Relaxed point defects in Nb6C5 (C2/m)

Each is one defect in a periodic cell, named by the atoms that it adds and removes. Nearby atoms may have rearranged, and its site needn't be the most stable one. Unless it was free, the lattice is the bulk crystal's, which may come from another functional.

One interstitial O atom (C30Nb36O), relaxed in r2SCAN with the lattice free:
67
Lattice="0 9.5013 0 8.2418 -4.7506 -0.0064 3.6708 0 -10.3363" pbc="T T T"
C 9.168 -0.001 -10.337
C 6.415 1.586 -10.336
C 3.675 3.185 -10.329
C 6.417 4.75 -10.335
C 3.675 6.314 -10.329
C 6.415 7.913 -10.336
Nb 10.022 -1.679 -9.069
Nb 7.434 -0.001 -9.127
Nb 4.536 1.685 -9.062
Nb 10.022 1.677 -9.069
Nb 7.282 3.066 -9.064
Nb 4.684 4.75 -9.14
Nb 10.192 4.75 -9.128
Nb 7.282 6.433 -9.064
Nb 4.536 7.814 -9.062
C 8.25 -1.567 -7.76
C 2.755 1.576 -7.76
C 8.25 1.565 -7.76
C 5.503 3.173 -7.754
C 5.503 6.326 -7.754
C 2.755 7.923 -7.76
Nb 9.217 -3.069 -6.456
Nb 6.478 -1.679 -6.451
Nb 6.478 1.677 -6.451
Nb 3.722 3.064 -6.451
Nb 9.217 3.066 -6.456
Nb 3.722 6.435 -6.451
Nb 3.574 -0.001 -6.374
Nb 9.065 -0.001 -6.393
Nb 6.308 4.75 -6.392
C 7.335 -3.169 -5.167
C 4.583 -1.566 -5.185
C 1.841 -0.001 -5.178
C 7.332 -0.001 -5.183
C 4.583 1.563 -5.185
C 1.843 3.163 -5.177
C 7.335 3.167 -5.167
C 4.592 4.75 -5.164
C 1.843 6.336 -5.177
Nb 5.604 -0.001 -3.969
Nb 2.855 4.75 -3.96
Nb 8.388 4.75 -3.974
Nb 8.202 -1.673 -3.899
Nb 2.709 1.678 -3.904
Nb 8.202 1.671 -3.899
Nb 5.437 3.043 -3.918
Nb 5.437 6.456 -3.918
Nb 2.709 7.821 -3.904
C 9.157 -3.188 -2.594
C 6.415 -1.58 -2.592
C 6.415 1.578 -2.592
C 3.672 3.186 -2.59
C 9.157 3.186 -2.594
O 6.415 4.75 -2.592
C 3.672 6.313 -2.59
Nb 7.392 -3.045 -1.266
Nb 4.627 -1.673 -1.285
Nb 4.627 1.671 -1.285
Nb 7.392 3.043 -1.266
Nb 1.878 3.07 -1.274
Nb 1.878 6.429 -1.274
Nb 1.732 -0.001 -1.217
Nb 7.225 -0.001 -1.215
Nb 4.441 4.75 -1.21
C 5.494 3.167 -0.016
C 8.237 4.75 -0.02
C 5.494 6.332 -0.016
